Relaxed point defects in YOF (P4/nmm)

Each is one defect in a periodic cell, named by the atoms that it adds and removes. Nearby atoms may have rearranged, and its site needn't be the most stable one. Unless it was free, the lattice is the bulk crystal's, which may come from another functional.

C in place of one O atom (CF48O47Y48, charge -1, atomic moments summing to 0.8 μB), loosely relaxed in r2SCAN:
144
Lattice="0 -7.6667 -10.9007 7.6667 11.5 0 7.6667 -11.5 0" pbc="T T T"
O 10.543 -14.368 -10.894
O 6.677 -14.346 -10.89
O 2.878 -10.551 -10.879
O 6.745 -10.572 -10.897
O 0.947 -8.628 -10.899
O 8.643 -8.635 -10.898
C 2.875 -6.711 -10.894
O 8.625 -4.789 -10.89
O 12.444 -4.782 -10.887
O 6.709 -2.88 -10.898
O 10.534 -2.869 -10.883
O 8.619 -0.953 -10.891
Y 8.621 -14.369 -9.752
Y 8.642 -10.556 -9.756
Y 12.464 -10.549 -9.758
Y 8.626 -6.712 -9.753
Y 12.46 -6.708 -9.753
Y 4.78 -2.904 -9.754
Y 4.804 -10.547 -9.746
Y 4.796 -6.755 -9.73
Y 0.952 -6.665 -9.733
Y 8.616 -2.868 -9.746
Y 12.45 -2.862 -9.743
Y 8.637 0.986 -9.749
F 6.707 -14.374 -8.165
F 4.793 -12.463 -8.164
F 8.628 -12.458 -8.178
F 6.725 -10.552 -8.173
F 10.553 -10.554 -8.21
F 4.815 -8.643 -8.155
F 8.642 -8.642 -8.179
F 12.452 -8.635 -8.183
F 10.545 -6.705 -8.181
F 0.947 -4.791 -8.156
F 4.821 -4.786 -8.155
F 8.637 -4.784 -8.171
F 12.443 -4.771 -8.168
F 2.873 -2.889 -8.169
F 6.723 -2.872 -8.171
F 10.535 -2.861 -8.164
F 4.797 -0.968 -8.177
F 8.627 -0.951 -8.164
F 6.703 0.957 -8.178
F 10.544 0.969 -8.153
F 8.607 2.883 -8.153
F 6.77 -6.721 -8.144
F 14.312 -6.694 -8.143
F 2.9 -6.712 -8.014
Y 6.714 -12.458 -6.602
Y 2.874 -8.608 -6.583
Y 6.714 -8.627 -6.597
Y 10.545 -8.627 -6.626
Y 2.88 -4.812 -6.588
Y 6.709 -4.797 -6.601
Y 10.545 -4.787 -6.606
Y 14.376 -4.793 -6.593
Y 2.882 -0.974 -6.624
Y 6.709 -0.958 -6.608
Y 10.541 -0.947 -6.6
Y 6.711 2.878 -6.602
O 8.632 -12.465 -5.46
O 6.711 -10.545 -5.453
O 10.546 -10.548 -5.519
O 8.636 -8.624 -5.457
O 10.545 -6.708 -5.467
O 8.632 -4.791 -5.452
O 2.879 -2.878 -5.451
O 6.713 -2.877 -5.452
O 4.794 -0.964 -5.457
O 6.71 0.958 -5.458
O 4.787 2.878 -5.461
O 4.798 -8.621 -5.439
O 2.874 -6.709 -5.375
O 6.713 -6.71 -5.439
O 0.956 -4.797 -5.439
O 4.798 -4.8 -5.44
O 12.457 -4.79 -5.446
O 10.544 -2.87 -5.449
O 14.376 -2.873 -5.445
O 8.625 -0.958 -5.446
O 12.461 -0.957 -5.447
O 10.542 0.959 -5.433
O 8.621 2.88 -5.436
O 6.707 4.791 -5.438
Y 8.647 -10.546 -4.311
Y 4.799 -6.708 -4.273
Y 8.632 -6.71 -4.301
Y 12.456 -6.714 -4.296
Y 0.965 -2.875 -4.295
Y 4.793 -2.879 -4.299
Y 8.626 -2.878 -4.298
Y 12.463 -2.875 -4.293
Y 4.779 0.96 -4.312
Y 8.619 0.962 -4.293
Y 12.466 0.961 -4.293
Y 8.618 4.793 -4.27
F 2.879 0.964 -2.878
F 10.536 -6.66 -2.76
F 6.712 -10.538 -2.737
F 4.78 -8.623 -2.718
F 8.615 -8.613 -2.741
F 6.714 -6.709 -2.72
F 4.806 -4.801 -2.719
F 8.618 -4.783 -2.732
F 12.467 -4.788 -2.727
F 2.887 -2.93 -2.747
F 6.714 -2.874 -2.73
F 10.549 -2.878 -2.734
F 14.372 -2.876 -2.726
F 0.96 -0.974 -2.744
F 4.802 -0.971 -2.742
F 8.644 -0.964 -2.73
F 12.458 -0.955 -2.729
F 6.71 0.947 -2.738
F 10.543 0.962 -2.72
F 4.802 2.889 -2.745
F 8.625 2.871 -2.716
F 6.708 4.797 -2.718
F 10.538 4.795 -2.686
F 8.616 6.707 -2.715
Y 10.55 -4.805 -1.15
Y 2.92 -0.961 -1.163
Y 10.553 -0.96 -1.152
Y 2.833 2.869 -1.167
Y 6.695 -8.611 -1.148
Y 2.871 -4.782 -1.136
Y 6.708 -4.793 -1.149
Y 6.723 -0.973 -1.15
Y 14.4 -0.943 -1.148
Y 6.687 2.859 -1.145
Y 10.533 2.884 -1.141
Y 6.711 6.707 -1.143
O 8.549 -8.553 -0.002
O 4.785 -4.784 0
O 8.637 -4.801 -0.013
O 10.553 -2.881 -0.019
O 4.871 -1.032 -0.001
O 12.461 -0.961 -0.001
O 6.735 0.947 -0.01
O 10.543 0.959 -0.004
O 14.352 0.969 -0.01
O 4.804 2.873 0.001
O 4.799 6.701 -0.002
O 6.709 8.627 -0.003

Sr in place of one Y atom (F20O20SrY19, charge +1), loosely relaxed in r2SCAN:
60
Lattice="3.8333 7.6667 -5.4504 3.8333 7.6667 5.4504 7.6667 -3.8333 -5.4504" pbc="T T T"
F 10.393 4.784 -8.124
F 12.413 6.847 -8.126
Y 6.785 6.626 -6.681
Y 10.545 2.918 -6.617
Y 10.521 6.727 -6.599
O 8.627 -0.887 -5.584
O 8.644 2.837 -5.476
O 6.756 4.749 -5.499
O 10.533 4.822 -5.451
O 12.468 6.737 -5.479
O 4.961 6.755 -5.537
O 6.655 0.929 -5.409
O 8.583 6.718 -5.376
O 10.532 8.646 -5.415
Y 4.858 4.833 -4.353
Y 12.495 8.662 -4.354
Y 8.624 0.929 -4.329
Y 4.752 0.955 -4.289
Y 8.634 4.739 -4.295
Y 8.808 8.466 -4.067
Sr 4.812 8.683 -4.118
F 8.623 2.838 -2.759
F 2.787 4.891 -2.782
F 12.415 6.736 -2.826
F 12.359 10.53 -2.782
F 8.766 10.562 -2.797
F 4.81 -0.872 -2.686
F 6.657 1.002 -2.717
F 4.744 2.972 -2.726
F 10.582 4.748 -2.734
F 6.77 4.767 -2.748
F 4.805 6.589 -2.666
F 8.689 6.615 -2.67
F 6.884 8.585 -2.654
F 10.592 8.562 -2.655
F 10.579 12.554 -2.746
Y 2.702 3.069 -1.386
Y 6.759 2.805 -1.252
Y 10.618 2.921 -1.156
Y 6.654 6.663 -1.114
Y 10.496 6.653 -1.095
Y 10.548 10.491 -1.148
Y 6.718 10.553 -1.148
O 8.616 2.861 -0.093
O 2.92 4.803 -0.052
O 3.372 1.46 -0.001
O 4.46 2.524 -0.026
O 6.514 4.608 -0.02
O 10.462 4.769 -0.008
O 4.774 6.726 0.036
O 8.522 6.653 0.049
O 6.685 8.629 0.013
O 8.623 10.543 -0.015
O 6.766 12.502 -0.015
Y 8.585 4.717 1.13
Y 4.778 8.657 1.15
Y 4.712 4.843 1.209
F 2.887 4.747 2.696
F 4.776 6.646 2.689
F 6.615 8.634 2.793

Sr in place of one Y atom (F20O20SrY19, charge +3), loosely relaxed in r2SCAN:
60
Lattice="3.8333 7.6667 -5.4504 3.8333 7.6667 5.4504 7.6667 -3.8333 -5.4504" pbc="T T T"
F 12.375 6.854 -8.145
F 10.243 4.716 -8.044
Y 6.706 6.61 -6.777
Y 10.508 6.805 -6.572
Y 10.433 2.901 -6.547
O 6.727 4.785 -5.557
O 12.494 6.737 -5.461
O 4.911 6.771 -5.512
O 8.454 6.926 -5.473
O 6.89 0.746 -5.437
O 10.486 4.897 -5.444
O 10.582 8.683 -5.393
O 8.601 2.903 -5.349
Y 4.887 4.768 -4.354
Y 4.834 0.867 -4.331
Y 8.586 4.893 -4.313
Y 12.536 8.656 -4.331
Y 8.734 8.683 -4.188
Y 8.631 1.073 -4.139
Sr 4.631 8.47 -3.757
F 4.801 -0.944 -2.776
F 4.893 3.012 -2.787
F 6.825 4.797 -2.755
F 2.864 4.855 -2.818
F 8.707 6.693 -2.772
F 10.567 12.462 -2.765
F 2.99 1.015 -2.684
F 6.641 1.037 -2.705
F 8.643 2.85 -2.68
F 10.563 4.762 -2.748
F 12.463 6.762 -2.69
F 6.851 8.597 -2.687
F 10.474 8.619 -2.697
F 12.384 10.439 -2.697
F 8.656 10.596 -2.746
F 4.799 6.42 -2.6
Y 3.043 3.052 -1.52
Y 10.451 6.654 -1.278
Y 6.766 2.888 -1.174
Y 10.623 2.92 -1.185
Y 6.636 6.659 -1.122
Y 6.757 10.512 -1.133
Y 10.59 10.456 -1.15
O 1.396 2.362 -0.054
O 4.678 2.778 -0.065
O 2.736 4.682 -0.053
O 8.598 6.645 -0.072
O 2.37 1.403 -0.048
O 8.698 2.929 -0.008
O 6.624 4.735 0.01
O 10.588 4.867 -0.037
O 4.674 6.69 0.025
O 6.691 8.572 0.027
O 8.698 10.441 -0.005
O 6.819 12.481 -0.045
Y 4.704 4.753 1.147
Y 4.753 8.641 1.142
Y 8.564 4.776 1.175
F 2.905 4.827 2.693
F 4.836 6.718 2.687

Sr in place of one Y atom (F20O20SrY19, atomic moments summing to 0.9 μB), loosely relaxed in r2SCAN:
60
Lattice="3.8333 7.6667 -5.4504 3.8333 7.6667 5.4504 7.6667 -3.8333 -5.4504" pbc="T T T"
F 10.387 4.786 -8.112
F 12.462 6.861 -8.107
Y 6.769 6.646 -6.689
Y 10.551 2.874 -6.607
Y 10.558 6.721 -6.597
O 4.853 6.694 -5.551
O 8.629 -0.879 -5.515
O 8.642 2.876 -5.467
O 6.726 4.777 -5.465
O 10.571 4.804 -5.455
O 8.637 6.696 -5.453
O 12.501 6.736 -5.453
O 6.694 0.963 -5.446
O 10.542 8.611 -5.427
Y 4.789 0.954 -4.308
Y 8.628 0.964 -4.319
Y 4.849 4.761 -4.275
Y 8.648 4.778 -4.308
Y 8.663 8.57 -4.254
Y 12.479 8.638 -4.299
Sr 4.735 8.677 -4.089
F 10.561 4.761 -2.764
F 12.429 6.695 -2.757
F 4.799 -0.93 -2.737
F 6.673 0.981 -2.722
F 4.787 2.911 -2.731
F 8.628 2.859 -2.734
F 2.844 4.769 -2.736
F 6.753 4.754 -2.74
F 4.801 6.573 -2.688
F 8.645 6.659 -2.732
F 6.842 8.629 -2.684
F 10.525 8.609 -2.727
F 12.44 10.497 -2.741
F 8.668 10.571 -2.734
F 10.577 12.443 -2.747
Y 6.691 2.838 -1.166
Y 2.809 2.9 -1.193
Y 10.522 2.929 -1.196
Y 6.712 6.696 -1.151
Y 10.553 10.522 -1.16
Y 6.746 10.567 -1.155
Y 10.547 6.69 -1.146
O 2.899 0.904 -0.097
O 10.457 4.784 -0.067
O 4.728 2.791 -0.004
O 8.606 2.843 -0.026
O 6.671 4.748 -0.025
O 2.9 4.8 -0.012
O 4.802 6.714 -0.002
O 8.597 6.711 0.007
O 6.712 8.636 -0.021
O 8.637 10.548 0.003
O 6.779 12.517 0
Y 4.778 4.783 1.139
Y 8.613 4.77 1.116
Y 4.814 8.63 1.142
F 2.914 4.814 2.715
F 4.838 6.697 2.682
F 6.718 8.641 2.7

Sr in place of one Y atom (F20O20SrY19, charge +2, atomic moments summing to 0.9 μB), loosely relaxed in r2SCAN:
60
Lattice="3.8333 7.6667 -5.4504 3.8333 7.6667 5.4504 7.6667 -3.8333 -5.4504" pbc="T T T"
F 10.385 4.779 -8.112
F 12.433 6.838 -8.139
Y 6.754 6.567 -6.716
Y 10.548 2.92 -6.626
Y 10.495 6.758 -6.618
O 8.68 -0.938 -5.593
O 8.675 2.8 -5.478
O 6.777 4.72 -5.52
O 10.508 4.849 -5.465
O 4.967 6.737 -5.533
O 12.43 6.773 -5.498
O 6.692 0.884 -5.408
O 8.534 6.774 -5.389
O 10.459 8.715 -5.425
Y 4.872 4.819 -4.36
Y 12.479 8.684 -4.374
Y 4.762 0.934 -4.303
Y 8.66 0.894 -4.329
Y 8.638 4.727 -4.307
Sr 4.769 8.638 -4.08
Y 8.822 8.425 -3.982
F 8.644 2.841 -2.783
F 6.784 4.772 -2.771
F 2.752 4.908 -2.797
F 12.401 6.739 -2.85
F 8.739 10.526 -2.813
F 12.344 10.54 -2.796
F 10.546 12.521 -2.772
F 4.792 -0.902 -2.708
F 6.665 0.996 -2.723
F 4.752 2.982 -2.684
F 10.598 4.739 -2.733
F 4.794 6.556 -2.656
F 8.724 6.579 -2.675
F 6.881 8.533 -2.665
F 10.612 8.543 -2.654
F 2.811 0.985 -2.625
Y 2.68 3.081 -1.489
Y 6.828 2.846 -1.315
Y 10.638 2.914 -1.16
Y 10.504 6.613 -1.093
Y 6.642 6.668 -1.116
Y 10.566 10.452 -1.145
Y 6.717 10.561 -1.141
O 8.632 2.861 -0.117
O 2.976 4.736 -0.068
O 3.342 1.495 0.04
O 4.361 2.451 -0.003
O 6.506 4.602 -0.036
O 10.464 4.757 0.004
O 8.52 6.649 0.028
O 4.758 6.743 0.041
O 6.671 8.641 0.018
O 8.641 10.521 -0.011
O 6.77 12.491 -0.011
Y 8.579 4.718 1.122
Y 4.755 8.683 1.133
Y 4.746 4.899 1.233
F 2.911 4.765 2.695
F 4.807 6.678 2.691

Sr in place of one Y atom (F48O48SrY47, charge -1), relaxed in r2SCAN:
144
Lattice="0 -7.6667 -10.9007 7.6667 11.5 0 7.6667 -11.5 0" pbc="T T T"
O 6.687 -14.365 -10.897
O 10.564 -14.365 -10.898
O 2.896 -10.552 -10.892
O 4.815 -8.646 -10.898
O 12.436 -8.646 -10.898
O 4.814 -4.771 -10.896
O 8.625 -4.785 -10.893
O 12.437 -4.771 -10.896
O 6.688 0.948 -10.893
Y 8.625 -14.387 -9.773
Y 8.625 -10.555 -9.761
Y 4.799 -10.546 -9.751
Y 12.452 -10.546 -9.751
Y 4.792 -6.709 -9.772
Y 8.625 -6.71 -9.757
Y 12.458 -6.709 -9.772
Y 8.625 0.971 -9.765
Y 4.798 -2.871 -9.748
Y 8.625 -2.863 -9.747
Y 12.453 -2.871 -9.748
Sr 0.959 -6.708 -9.619
F 6.681 -14.362 -8.174
F 4.79 -12.459 -8.175
F 8.625 -12.465 -8.188
F 6.723 -10.556 -8.187
F 10.528 -10.555 -8.187
F 4.818 -8.654 -8.174
F 12.434 -8.653 -8.175
F 8.625 -8.631 -8.19
F 6.721 -6.708 -8.18
F 10.53 -6.708 -8.18
F 4.819 -4.765 -8.171
F 8.625 -4.788 -8.176
F 12.431 -4.765 -8.171
F 2.903 -2.862 -8.175
F 6.722 -2.862 -8.172
F 10.528 -2.861 -8.172
F 4.794 -0.959 -8.175
F 8.625 -0.952 -8.171
F 6.681 0.944 -8.169
F 10.57 0.944 -8.169
F 3.008 -6.71 -8.11
F 14.243 -6.708 -8.11
F 0.959 -4.669 -8.11
F 8.625 2.753 -8.106
Y 6.707 -12.466 -6.617
Y 2.877 -8.626 -6.593
Y 6.706 -8.625 -6.618
Y 10.545 -8.625 -6.618
Y 2.879 -4.791 -6.596
Y 6.709 -4.791 -6.609
Y 10.542 -4.791 -6.609
Y 14.372 -4.791 -6.595
Y 2.877 -0.966 -6.617
Y 6.712 -0.954 -6.606
Y 10.539 -0.953 -6.605
Y 6.707 2.874 -6.593
O 8.625 -12.462 -5.476
O 6.707 -10.544 -5.477
O 10.544 -10.544 -5.477
O 8.625 -8.626 -5.478
O 6.708 -6.709 -5.46
O 10.543 -6.709 -5.46
O 8.625 -4.793 -5.457
O 6.709 -2.875 -5.454
O 10.542 -2.875 -5.454
O 4.792 -0.959 -5.457
O 12.459 -0.959 -5.457
O 4.789 2.874 -5.45
O 4.795 -8.626 -5.45
O 2.874 -6.707 -5.429
O 0.959 -4.792 -5.432
O 4.795 -4.791 -5.447
O 12.456 -4.791 -5.447
O 2.877 -2.875 -5.449
O 14.374 -2.875 -5.448
O 8.625 -0.956 -5.45
O 6.707 0.959 -5.445
O 10.543 0.959 -5.445
O 8.625 2.878 -5.427
O 6.71 4.792 -5.429
Y 8.625 -10.543 -4.319
Y 4.797 -6.71 -4.297
Y 8.625 -6.717 -4.31
Y 12.454 -6.71 -4.297
Y 0.959 -2.866 -4.298
Y 4.795 -2.871 -4.299
Y 8.625 -2.877 -4.304
Y 12.456 -2.871 -4.299
Y 4.783 0.955 -4.3
Y 8.625 0.957 -4.292
Y 12.468 0.956 -4.3
Y 8.625 4.795 -4.283
F 6.713 -10.543 -2.775
F 8.625 -8.632 -2.778
F 0.959 -0.952 -2.773
F 2.871 0.957 -2.775
F 4.782 -8.625 -2.732
F 6.709 -6.706 -2.738
F 10.542 -6.706 -2.737
F 4.792 -4.791 -2.731
F 8.625 -4.795 -2.74
F 12.458 -4.791 -2.731
F 2.879 -2.879 -2.732
F 6.711 -2.878 -2.734
F 10.54 -2.878 -2.734
F 14.373 -2.879 -2.732
F 4.802 -0.96 -2.735
F 8.625 -0.963 -2.73
F 12.449 -0.96 -2.735
F 6.711 0.959 -2.73
F 10.54 0.96 -2.73
F 4.802 2.875 -2.732
F 8.625 2.878 -2.715
F 6.707 4.795 -2.718
F 10.544 4.795 -2.718
F 8.625 6.714 -2.721
Y 6.712 -8.633 -1.155
Y 6.707 -4.803 -1.159
Y 10.544 -4.803 -1.159
Y 2.872 -0.952 -1.153
Y 6.709 -0.964 -1.154
Y 10.542 -0.965 -1.154
Y 14.379 -0.951 -1.153
Y 2.872 2.867 -1.156
Y 2.877 -4.782 -1.149
Y 6.709 2.881 -1.147
Y 10.542 2.882 -1.147
Y 6.707 6.718 -1.149
O 8.625 -8.536 -0.088
O 0.959 -1.049 -0.085
O 2.974 0.958 -0.082
O 14.277 0.958 -0.082
O 4.793 -4.792 -0.007
O 8.625 -4.801 -0.019
O 6.718 -2.888 -0.012
O 10.533 -2.888 -0.011
O 8.625 -0.965 -0.003
O 6.719 0.957 -0.013
O 10.533 0.957 -0.014
O 6.719 4.804 0
O 10.531 4.804 0
O 4.79 6.707 -0.007
O 8.625 6.716 -0.005

Ca in place of one Y atom (CaF20O20Y19, charge +1), loosely relaxed in r2SCAN:
60
Lattice="3.8333 7.6667 -5.4504 3.8333 7.6667 5.4504 7.6667 -3.8333 -5.4504" pbc="T T T"
F 12.395 6.753 -8.159
F 10.409 4.745 -8.09
Y 6.648 6.601 -6.725
Y 10.514 2.927 -6.577
Y 10.506 6.762 -6.605
O 8.792 -1.094 -5.478
O 6.754 4.746 -5.536
O 4.877 6.686 -5.478
O 12.464 6.707 -5.483
O 8.417 6.914 -5.455
O 12.472 10.514 -5.46
O 6.856 0.801 -5.439
O 8.643 2.864 -5.388
O 10.476 4.887 -5.426
O 10.556 8.619 -5.41
Y 4.856 4.785 -4.363
Y 4.837 0.898 -4.317
Y 8.583 4.836 -4.299
Y 12.502 8.616 -4.326
Y 8.709 0.96 -4.235
Y 8.721 8.684 -4.2
Ca 4.597 8.464 -4
F 4.814 -0.994 -2.756
F 4.84 2.978 -2.781
F 6.771 4.807 -2.768
F 2.85 4.874 -2.788
F 8.663 10.562 -2.75
F 10.528 12.474 -2.762
F 6.659 0.999 -2.707
F 8.651 2.84 -2.718
F 10.59 4.748 -2.719
F 4.784 6.588 -2.659
F 8.734 6.662 -2.746
F 12.496 6.717 -2.744
F 6.8 8.558 -2.734
F 10.517 8.608 -2.719
F 12.403 10.51 -2.713
F 3.004 0.964 -2.615
Y 3.015 3.058 -1.382
Y 6.745 2.856 -1.169
Y 10.527 6.586 -1.173
Y 6.681 6.71 -1.151
Y 6.73 10.505 -1.16
Y 10.592 2.883 -1.137
Y 10.605 10.446 -1.142
O 4.772 2.798 -0.058
O 2.183 1.672 0.03
O 2.889 4.799 -0.045
O 6.676 4.77 -0.031
O 10.498 4.769 0.008
O 4.759 6.743 0.012
O 8.614 6.693 -0.041
O 6.71 8.616 0.043
O 8.691 10.46 -0.027
O 6.761 12.424 -0.027
Y 4.784 4.78 1.125
Y 8.609 4.768 1.135
Y 4.771 8.654 1.149
F 2.916 4.767 2.696
F 4.809 6.706 2.689

Ca in place of one Y atom (CaF20O20Y19, charge +3), loosely relaxed in r2SCAN:
60
Lattice="3.8333 7.6667 -5.4504 3.8333 7.6667 5.4504 7.6667 -3.8333 -5.4504" pbc="T T T"
F 12.359 6.767 -8.194
F 10.359 4.703 -8.093
Y 6.71 6.61 -6.769
Y 10.448 2.908 -6.565
Y 10.53 6.796 -6.589
O 6.717 4.79 -5.548
O 12.503 6.744 -5.465
O 4.921 6.816 -5.474
O 8.462 6.92 -5.479
O 6.887 0.754 -5.437
O 8.604 2.905 -5.354
O 10.486 4.897 -5.449
O 10.591 8.682 -5.393
Y 4.834 0.87 -4.33
Y 4.883 4.777 -4.335
Y 8.584 4.891 -4.314
Y 12.546 8.665 -4.334
Y 8.736 8.672 -4.19
Y 8.631 1.073 -4.136
Ca 4.625 8.464 -3.806
F 4.819 -0.969 -2.774
F 4.882 3.006 -2.773
F 2.889 4.844 -2.808
F 6.79 4.827 -2.756
F 8.701 6.706 -2.771
F 10.569 12.458 -2.759
F 2.994 0.995 -2.671
F 6.654 1.029 -2.703
F 8.63 2.869 -2.683
F 10.56 4.771 -2.74
F 12.47 6.759 -2.682
F 6.764 8.594 -2.727
F 10.486 8.625 -2.698
F 12.402 10.459 -2.696
F 8.644 10.581 -2.742
F 4.772 6.546 -2.638
Y 3.028 3.033 -1.492
Y 10.451 6.662 -1.272
Y 6.76 2.889 -1.166
Y 10.635 2.935 -1.174
Y 6.624 6.67 -1.135
Y 6.754 10.505 -1.146
Y 10.589 10.461 -1.145
O 4.671 2.765 -0.059
O 2.726 4.675 -0.056
O 8.6 6.643 -0.075
O 2.315 1.35 -0.018
O 1.349 2.305 -0.022
O 8.712 2.943 -0.008
O 6.625 4.738 0.014
O 10.64 4.882 -0.005
O 4.676 6.684 0.028
O 6.695 8.575 0.025
O 8.694 10.448 0.001
O 6.832 12.494 -0.049
Y 4.7 4.743 1.143
Y 4.755 8.641 1.133
Y 8.577 4.786 1.182
F 2.887 4.816 2.695
F 4.827 6.712 2.703

Ca in place of one Y atom (CaF20O20Y19, atomic moments summing to 0.9 μB), loosely relaxed in r2SCAN:
60
Lattice="3.8333 7.6667 -5.4504 3.8333 7.6667 5.4504 7.6667 -3.8333 -5.4504" pbc="T T T"
F 12.449 6.779 -8.156
F 10.477 4.781 -8.14
Y 10.535 2.9 -6.606
Y 6.649 6.697 -6.628
Y 10.524 6.73 -6.615
O 8.675 -0.969 -5.498
O 6.786 0.891 -5.452
O 6.725 4.778 -5.473
O 4.795 6.661 -5.477
O 12.447 6.705 -5.466
O 8.561 6.776 -5.456
O 8.635 2.871 -5.43
O 10.509 4.831 -5.45
O 10.534 8.628 -5.446
O 12.453 10.529 -5.443
Y 4.797 0.938 -4.304
Y 8.675 0.972 -4.256
Y 4.805 4.788 -4.319
Y 8.606 4.807 -4.3
Y 12.46 8.615 -4.305
Y 8.634 8.67 -4.272
Ca 4.726 8.558 -4.16
F 4.793 -0.941 -2.741
F 6.689 0.996 -2.728
F 4.785 2.894 -2.741
F 8.64 2.868 -2.723
F 2.852 4.799 -2.735
F 6.728 4.767 -2.743
F 10.561 4.769 -2.742
F 4.795 6.629 -2.691
F 8.644 6.67 -2.734
F 12.444 6.716 -2.744
F 6.774 8.618 -2.708
F 10.505 8.63 -2.73
F 12.439 10.52 -2.717
F 8.633 10.572 -2.739
F 10.548 12.459 -2.732
Y 2.925 2.928 -1.218
Y 6.723 2.879 -1.156
Y 10.524 6.639 -1.173
Y 6.696 6.721 -1.162
Y 6.71 10.53 -1.158
Y 10.574 10.52 -1.158
Y 10.556 2.877 -1.134
O 2.854 1.016 -0.051
O 4.799 2.883 -0.009
O 2.885 4.799 -0.006
O 6.707 4.803 -0.014
O 10.499 4.788 -0.027
O 4.776 6.731 0
O 8.618 6.72 -0.015
O 6.706 8.628 0.003
O 8.664 10.502 -0.018
O 6.709 12.429 0
Y 4.806 4.81 1.148
Y 8.632 4.794 1.144
Y 4.784 8.642 1.147
F 2.902 4.806 2.718
F 4.807 6.713 2.706
F 6.714 8.639 2.699

Ca in place of one Y atom (CaF20O20Y19, charge +2, atomic moments summing to 0.9 μB), relaxed in r2SCAN:
60
Lattice="3.8333 7.6667 -5.4504 3.8333 7.6667 5.4504 7.6667 -3.8333 -5.4504" pbc="T T T"
F 12.364 6.764 -8.201
F 10.383 4.714 -8.093
Y 6.667 6.592 -6.744
Y 10.469 2.913 -6.568
Y 10.51 6.78 -6.602
O 6.741 4.759 -5.548
O 4.894 6.735 -5.469
O 12.466 6.723 -5.471
O 8.436 6.916 -5.469
O 6.906 0.745 -5.437
O 8.617 2.892 -5.359
O 10.473 4.892 -5.443
O 10.564 8.651 -5.405
Y 4.866 4.793 -4.369
Y 4.826 0.885 -4.324
Y 8.577 4.873 -4.308
Y 12.516 8.641 -4.329
Y 8.663 1.064 -4.151
Y 8.722 8.684 -4.201
Ca 4.604 8.439 -3.913
F 4.816 -0.976 -2.769
F 4.882 2.995 -2.788
F 6.78 4.83 -2.761
F 2.884 4.851 -2.806
F 8.7 6.696 -2.763
F 8.641 10.575 -2.752
F 10.546 12.459 -2.764
F 6.658 1.027 -2.707
F 8.637 2.863 -2.69
F 10.559 4.765 -2.731
F 12.473 6.748 -2.67
F 6.763 8.588 -2.731
F 10.482 8.617 -2.708
F 12.408 10.465 -2.694
F 2.995 0.996 -2.649
F 4.77 6.566 -2.64
Y 3.058 3.057 -1.459
Y 6.753 2.883 -1.153
Y 10.441 6.623 -1.238
Y 6.734 10.51 -1.15
Y 10.617 2.921 -1.13
Y 6.634 6.699 -1.142
Y 10.601 10.452 -1.15
O 4.729 2.805 -0.06
O 8.588 6.694 -0.066
O 2.394 1.415 0.009
O 1.412 2.389 0.003
O 8.671 2.893 0.001
O 2.776 4.724 -0.049
O 6.652 4.771 -0.006
O 10.561 4.853 0.01
O 4.701 6.714 0.026
O 6.685 8.607 0.04
O 8.698 10.442 -0.023
O 6.781 12.45 -0.035
Y 4.741 4.768 1.136
Y 8.613 4.794 1.139
Y 4.751 8.65 1.146
F 2.9 4.804 2.703
F 4.816 6.721 2.701
